Relaxed structures from a DFT study of CH2 adsorbed on Si(111), with one H on each top Si atom

They can include metastable forms and reference structures, such as a clean host or a free molecule. Learned potentials proposed many of the starting structures, and made any amorphous part.

A slab (CH20Si54), relaxed in r2SCAN+rVV10 with the first 27 atoms held:
75
Lattice="11.531 0 0 -5.7655 9.9862 0 0 0 27" pbc="T T F"
H 1.922 1.11 5
H 5.766 1.11 5
H 9.609 1.11 5
H 0 4.438 5
H 3.844 4.438 5
H 7.687 4.438 5
H -1.922 7.767 5
H 1.922 7.767 5
H 5.766 7.767 5
Si 1.922 1.11 6.496
Si 5.766 1.11 6.496
Si 9.609 1.11 6.496
Si 0 4.438 6.496
Si 3.844 4.438 6.496
Si 7.687 4.438 6.496
Si -1.922 7.767 6.496
Si 1.922 7.767 6.496
Si 5.766 7.767 6.496
Si 0 0 7.28
Si 3.844 0 7.28
Si 7.687 0 7.28
Si -1.922 3.329 7.28
Si 1.922 3.329 7.28
Si 5.766 3.329 7.28
Si -3.844 6.657 7.28
Si 0 6.657 7.28
Si 3.844 6.657 7.28
Si 0.001 0 9.629
Si 3.845 0 9.628
Si 7.688 0 9.629
Si -1.92 3.328 9.629
Si 1.923 3.328 9.628
Si 5.766 3.328 9.63
Si -3.842 6.658 9.63
Si 0.001 6.657 9.629
Si 3.845 6.657 9.629
Si 0.002 2.218 10.415
Si 3.844 2.218 10.415
Si 7.689 2.219 10.416
Si -1.92 5.547 10.416
Si 1.923 5.547 10.416
Si 5.767 5.547 10.415
Si -3.842 8.878 10.415
Si 0.001 8.876 10.415
Si 3.845 8.876 10.416
Si 0.014 2.212 12.766
Si 3.835 2.212 12.765
Si 7.69 2.218 12.768
Si -1.919 5.548 12.769
Si 1.924 5.546 12.767
Si 5.768 5.547 12.767
Si -3.842 8.889 12.765
Si 0.001 8.877 12.767
Si 3.847 8.876 12.768
Si 5.765 1.111 13.525
Si 9.616 1.111 13.526
Si 0.003 4.433 13.526
Si 3.846 4.433 13.525
Si 7.69 4.437 13.529
Si -1.923 7.769 13.526
Si 1.924 7.766 13.528
Si 5.772 7.767 13.525
Si 1.925 1.108 13.575
H 5.768 1.108 15.022
H 9.611 1.109 15.023
H 0.005 4.435 15.023
H 3.848 4.439 15.022
H 7.689 4.437 15.025
H -1.921 7.769 15.022
H 1.924 7.766 15.024
H 5.767 7.763 15.022
C 1.925 1.108 15.462
H 1.041 0.595 15.846
H 2.812 0.599 15.847
H 1.923 2.13 15.846

A slab (CH20Si54), relaxed in r2SCAN+rVV10 with the first 27 atoms held:
75
Lattice="11.531 0 0 -5.7655 9.9862 0 0 0 27" pbc="T T F"
H 1.922 1.11 5
H 5.766 1.11 5
H 9.609 1.11 5
H 0 4.438 5
H 3.844 4.438 5
H 7.687 4.438 5
H -1.922 7.767 5
H 1.922 7.767 5
H 5.766 7.767 5
Si 1.922 1.11 6.496
Si 5.766 1.11 6.496
Si 9.609 1.11 6.496
Si 0 4.438 6.496
Si 3.844 4.438 6.496
Si 7.687 4.438 6.496
Si -1.922 7.767 6.496
Si 1.922 7.767 6.496
Si 5.766 7.767 6.496
Si 0 0 7.28
Si 3.844 0 7.28
Si 7.687 0 7.28
Si -1.922 3.329 7.28
Si 1.922 3.329 7.28
Si 5.766 3.329 7.28
Si -3.844 6.657 7.28
Si 0 6.657 7.28
Si 3.844 6.657 7.28
Si 0.001 0 9.629
Si 3.844 0.001 9.629
Si 7.688 0 9.629
Si -1.921 3.329 9.629
Si 1.923 3.329 9.628
Si 5.766 3.329 9.628
Si -3.844 6.657 9.629
Si 0.001 6.657 9.63
Si 3.844 6.657 9.628
Si 0.002 2.219 10.416
Si 3.845 2.22 10.415
Si 7.688 2.219 10.416
Si -1.921 5.548 10.416
Si 1.924 5.547 10.415
Si 5.765 5.547 10.415
Si -3.842 8.876 10.416
Si 0.001 8.876 10.416
Si 3.845 8.876 10.416
Si 0.002 2.219 12.768
Si 3.846 2.233 12.766
Si 7.688 2.219 12.767
Si -1.92 5.548 12.768
Si 1.936 5.541 12.766
Si 5.757 5.542 12.765
Si -3.842 8.877 12.768
Si 0.002 8.876 12.767
Si 3.845 8.876 12.767
Si 1.928 1.111 13.526
Si 5.764 1.111 13.525
Si 9.611 1.109 13.528
Si 0.006 4.44 13.526
Si 7.687 4.44 13.525
Si -1.919 7.767 13.529
Si 1.924 7.762 13.525
Si 5.768 7.763 13.525
Si 3.848 4.439 13.575
H 1.924 1.108 15.023
H 5.769 1.108 15.022
H 9.611 1.109 15.024
H 0.001 4.438 15.022
H 7.689 4.437 15.022
H -1.919 7.766 15.025
H 1.924 7.767 15.022
H 5.768 7.767 15.022
C 3.851 4.439 15.463
H 2.966 3.931 15.849
H 4.737 3.926 15.845
H 3.855 5.462 15.846

A slab (CH20Si54), relaxed in r2SCAN+rVV10 with the first 27 atoms held:
75
Lattice="11.531 0 0 -5.7655 9.9862 0 0 0 27" pbc="T T F"
H 1.922 1.11 5
H 5.766 1.11 5
H 9.609 1.11 5
H 0 4.438 5
H 3.844 4.438 5
H 7.687 4.438 5
H -1.922 7.767 5
H 1.922 7.767 5
H 5.766 7.767 5
Si 1.922 1.11 6.496
Si 5.766 1.11 6.496
Si 9.609 1.11 6.496
Si 0 4.438 6.496
Si 3.844 4.438 6.496
Si 7.687 4.438 6.496
Si -1.922 7.767 6.496
Si 1.922 7.767 6.496
Si 5.766 7.767 6.496
Si 0 0 7.28
Si 3.844 0 7.28
Si 7.687 0 7.28
Si -1.922 3.329 7.28
Si 1.922 3.329 7.28
Si 5.766 3.329 7.28
Si -3.844 6.657 7.28
Si 0 6.657 7.28
Si 3.844 6.657 7.28
Si 0 -0.001 9.628
Si 3.844 0 9.629
Si 7.688 0 9.629
Si -1.922 3.329 9.629
Si 1.922 3.329 9.629
Si 5.766 3.329 9.629
Si -3.843 6.657 9.628
Si 0 6.657 9.629
Si 3.844 6.657 9.628
Si 0 2.219 10.416
Si 3.844 2.219 10.416
Si 7.687 2.219 10.416
Si -1.922 5.548 10.416
Si 1.922 5.548 10.416
Si 5.766 5.549 10.414
Si -3.844 8.876 10.414
Si 0 8.876 10.416
Si 3.845 8.876 10.415
Si 0 2.218 12.768
Si 3.843 2.219 12.767
Si 7.687 2.22 12.768
Si -1.923 5.548 12.768
Si 1.923 5.548 12.768
Si 5.765 5.561 12.763
Si -3.855 8.869 12.764
Si 0 8.876 12.768
Si 3.855 8.871 12.765
Si 1.921 1.105 13.525
Si 5.766 1.11 13.529
Si 9.608 1.106 13.526
Si 0 4.438 13.528
Si 3.847 4.44 13.526
Si 7.683 4.441 13.525
Si -1.925 7.769 13.526
Si 1.926 7.77 13.526
Si 5.766 7.767 13.572
H 1.922 1.109 15.022
H 5.765 1.11 15.025
H 9.609 1.109 15.023
H 0 4.438 15.025
H 3.844 4.438 15.023
H 7.686 4.439 15.022
H -1.922 7.767 15.023
H 1.923 7.766 15.022
C 5.765 7.766 15.459
H 6.631 7.221 15.842
H 4.861 7.289 15.844
H 5.805 8.788 15.842

A slab (CH20Si54), relaxed in r2SCAN+rVV10 with the first 27 atoms held:
75
Lattice="11.531 0 0 -5.7655 9.9862 0 0 0 27" pbc="T T F"
H 1.922 1.11 5
H 5.766 1.11 5
H 9.609 1.11 5
H 0 4.438 5
H 3.844 4.438 5
H 7.687 4.438 5
H -1.922 7.767 5
H 1.922 7.767 5
H 5.766 7.767 5
Si 1.922 1.11 6.496
Si 5.766 1.11 6.496
Si 9.609 1.11 6.496
Si 0 4.438 6.496
Si 3.844 4.438 6.496
Si 7.687 4.438 6.496
Si -1.922 7.767 6.496
Si 1.922 7.767 6.496
Si 5.766 7.767 6.496
Si 0 0 7.28
Si 3.844 0 7.28
Si 7.687 0 7.28
Si -1.922 3.329 7.28
Si 1.922 3.329 7.28
Si 5.766 3.329 7.28
Si -3.844 6.657 7.28
Si 0 6.657 7.28
Si 3.844 6.657 7.28
Si -0.002 0.001 9.624
Si 3.834 0.005 9.628
Si -1.915 3.325 9.622
Si 1.92 3.329 9.624
Si 5.771 3.337 9.642
Si 7.682 6.649 9.642
Si -0.001 6.67 9.616
Si 1.911 9.98 9.616
Si 3.896 6.627 9.65
Si 0.002 2.218 10.418
Si 3.843 2.225 10.413
Si 7.693 2.214 10.391
Si -1.915 5.545 10.392
Si 1.926 5.56 10.366
Si -3.849 8.874 10.413
Si -0.014 8.884 10.418
Si 3.836 8.866 10.366
Si 5.821 5.515 10.561
Si 7.7 2.179 12.726
Si -1.883 5.557 12.726
Si 1.86 5.59 12.69
Si 3.777 8.907 12.691
Si -0.013 2.226 12.77
Si 3.821 2.25 12.762
Si -3.882 8.881 12.762
Si -0.049 8.905 12.773
Si 5.614 5.633 12.98
Si 1.914 1.114 13.524
Si 5.75 1.147 13.527
Si 9.596 1.079 13.49
Si 0.018 4.465 13.49
Si 3.686 4.471 13.513
Si -1.962 7.762 13.528
Si 1.882 7.79 13.499
Si 5.66 7.884 13.514
Si 8.215 4.132 13.857
C 6.698 5.002 14.411
H 9.569 1.032 14.983
H 1.92 1.11 15.02
H 5.768 1.151 15.023
H 9.012 3.673 15.039
H 6.09 4.33 15.023
H 3.596 4.444 15.008
H 0.046 4.512 14.983
H 6.968 5.861 15.031
H -1.957 7.744 15.024
H 1.927 7.764 14.993
H 5.638 7.976 15.008
